Relaxed structures: V2CSn

Films of V2CSn with (11-20) faces were cut to different thicknesses. Each has the bulk's composition, and bare surfaces. Indices refer to the conventional cell of the ordered crystal (P63/mmc). The in-plane lattice was held at the bulk's, and all atoms relaxed.

The (11-20) surface of V2CSn (P63/mmc), 4.6 Å film, relaxed in r2SCAN:
24
Lattice="12.833 0 0 0 5.3975 0 0 0 16.0763" pbc="T T F"
Sn 9.625 0.606 6.357
Sn 3.208 4.792 6.357
C 0 2.699 6.54
C 6.417 2.699 6.54
V 0.902 1.01 6.64
V 5.515 1.01 6.64
V 7.318 4.387 6.64
V 11.931 4.387 6.64
C 0 0 8.038
C 6.417 0 8.038
V 7.494 1.825 8.038
V 11.755 1.825 8.038
Sn 3.208 1.872 8.038
Sn 9.625 3.525 8.038
V 1.078 3.573 8.038
V 5.339 3.573 8.038
V 0.902 1.01 9.436
V 5.515 1.01 9.436
V 7.318 4.387 9.436
V 11.931 4.387 9.436
C 0 2.699 9.537
C 6.417 2.699 9.537
Sn 9.625 0.606 9.719
Sn 3.208 4.792 9.719

The (11-20) surface of V2CSn (P63/mmc), 4.6 Å film, relaxed in PBEsol:
24
Lattice="12.8349 0 0 0 5.3292 0 0 0 16.0763" pbc="T T F"
Sn 9.626 0.667 6.409
Sn 3.209 4.663 6.409
C 0 2.665 6.548
C 6.417 2.665 6.548
V 0.944 1.006 6.668
V 5.474 1.006 6.668
V 7.361 4.323 6.668
V 11.891 4.323 6.668
C 0 0 8.038
C 6.417 0 8.038
V 7.483 1.787 8.038
V 11.769 1.787 8.038
Sn 3.209 1.861 8.038
V 1.066 3.542 8.038
V 5.352 3.542 8.038
Sn 9.626 3.469 8.038
V 0.944 1.006 9.408
V 5.474 1.006 9.408
V 7.361 4.323 9.408
V 11.891 4.323 9.408
C 0 2.665 9.529
C 6.417 2.665 9.529
Sn 9.626 0.667 9.667
Sn 3.209 4.663 9.667

The (11-20) surface of V2CSn (P63/mmc), 6.2 Å film, relaxed in r2SCAN:
32
Lattice="12.833 0 0 0 5.3975 0 0 0 17.6144" pbc="T T F"
Sn 9.625 0.657 6.275
Sn 3.208 4.741 6.275
V 0.905 0.982 6.645
V 5.511 0.982 6.645
C 0 2.699 6.578
C 6.417 2.699 6.578
V 7.322 4.415 6.645
V 11.928 4.415 6.645
Sn 3.208 1.906 7.855
Sn 9.625 3.491 7.855
C 0 0 8.096
C 6.417 0 8.096
V 7.459 1.794 8.066
V 11.79 1.794 8.066
V 1.043 3.603 8.066
V 5.374 3.603 8.066
V 1.043 0.905 9.549
V 5.374 0.905 9.549
C 0 2.699 9.518
C 6.417 2.699 9.518
V 7.459 4.493 9.549
V 11.79 4.493 9.549
Sn 9.625 0.792 9.76
Sn 3.208 4.605 9.76
C 0 0 11.037
C 6.417 0 11.037
V 7.322 1.717 10.97
V 11.928 1.717 10.97
V 0.905 3.681 10.97
V 5.511 3.681 10.97
Sn 3.208 2.042 11.34
Sn 9.625 3.356 11.34

The (11-20) surface of V2CSn (P63/mmc), 6.2 Å film, relaxed in PBEsol:
32
Lattice="12.8349 0 0 0 5.3292 0 0 0 17.6144" pbc="T T F"
Sn 9.626 0.693 6.318
Sn 3.209 4.636 6.318
C 0 2.665 6.598
C 6.417 2.665 6.598
V 0.929 0.97 6.668
V 5.489 0.97 6.668
V 7.346 4.359 6.668
V 11.906 4.359 6.668
Sn 3.209 1.878 7.873
Sn 9.626 3.451 7.873
C 0 0 8.094
C 6.417 0 8.094
V 7.464 1.769 8.08
V 11.788 1.769 8.08
V 1.046 3.561 8.08
V 5.371 3.561 8.08
V 1.046 0.896 9.535
V 5.371 0.896 9.535
C 0 2.665 9.52
C 6.417 2.665 9.52
V 7.464 4.433 9.535
V 11.788 4.433 9.535
Sn 9.626 0.787 9.741
Sn 3.209 4.543 9.741
V 7.346 1.694 10.946
V 11.906 1.694 10.946
V 0.929 3.635 10.946
V 5.489 3.635 10.946
C 0 0 11.016
C 6.417 0 11.016
Sn 3.209 1.972 11.296
Sn 9.626 3.357 11.296

The (11-20) surface of V2CSn (P63/mmc), 7.7 Å film, relaxed in r2SCAN:
40
Lattice="12.833 0 0 0 5.3975 0 0 0 19.1525" pbc="T T F"
Sn 9.625 0.641 6.232
Sn 3.208 4.756 6.232
C 0 2.699 6.556
C 6.417 2.699 6.556
V 0.898 0.995 6.653
V 5.518 0.995 6.653
V 7.315 4.402 6.653
V 11.935 4.402 6.653
Sn 3.208 1.896 7.846
Sn 9.625 3.502 7.846
V 7.458 1.797 8.048
V 11.792 1.797 8.048
V 1.041 3.601 8.048
V 5.375 3.601 8.048
C 0 0 8.105
C 6.417 0 8.105
Sn 9.625 0.778 9.576
V 0.983 0.921 9.576
V 5.433 0.921 9.576
C 0 2.699 9.576
C 6.417 2.699 9.576
V 7.4 4.477 9.576
V 11.85 4.477 9.576
Sn 3.208 4.62 9.576
C 0 0 11.048
C 6.417 0 11.048
V 7.458 1.797 11.104
V 11.792 1.797 11.104
V 1.041 3.601 11.104
V 5.375 3.601 11.104
Sn 3.208 1.896 11.307
Sn 9.625 3.502 11.307
V 0.898 0.995 12.499
V 5.518 0.995 12.499
V 7.315 4.402 12.499
V 11.935 4.402 12.499
C 0 2.699 12.596
C 6.417 2.699 12.596
Sn 9.625 0.641 12.921
Sn 3.208 4.756 12.921

The (11-20) surface of V2CSn (P63/mmc), 7.7 Å film, relaxed in PBEsol:
40
Lattice="12.8349 0 0 0 5.3292 0 0 0 19.1525" pbc="T T F"
Sn 9.626 0.679 6.274
Sn 3.209 4.65 6.274
C 0 2.665 6.592
C 6.417 2.665 6.592
V 0.929 0.984 6.688
V 5.489 0.984 6.688
V 7.346 4.345 6.688
V 11.906 4.345 6.688
Sn 3.209 1.873 7.866
Sn 9.626 3.456 7.866
C 0 0 8.111
C 6.417 0 8.111
V 7.463 1.772 8.075
V 11.789 1.772 8.075
V 1.046 3.557 8.075
V 5.372 3.557 8.075
Sn 9.626 0.777 9.576
V 0.999 0.908 9.576
V 5.418 0.908 9.576
C 0 2.665 9.576
C 6.417 2.665 9.576
V 7.417 4.422 9.576
V 11.836 4.422 9.576
Sn 3.209 4.553 9.576
C 0 0 11.042
C 6.417 0 11.042
V 7.463 1.772 11.078
V 11.789 1.772 11.078
V 1.046 3.557 11.078
V 5.372 3.557 11.078
Sn 3.209 1.873 11.286
Sn 9.626 3.456 11.286
V 0.929 0.984 12.464
V 5.489 0.984 12.464
V 7.346 4.345 12.464
V 11.906 4.345 12.464
C 0 2.665 12.56
C 6.417 2.665 12.56
Sn 9.626 0.679 12.878
Sn 3.209 4.65 12.878
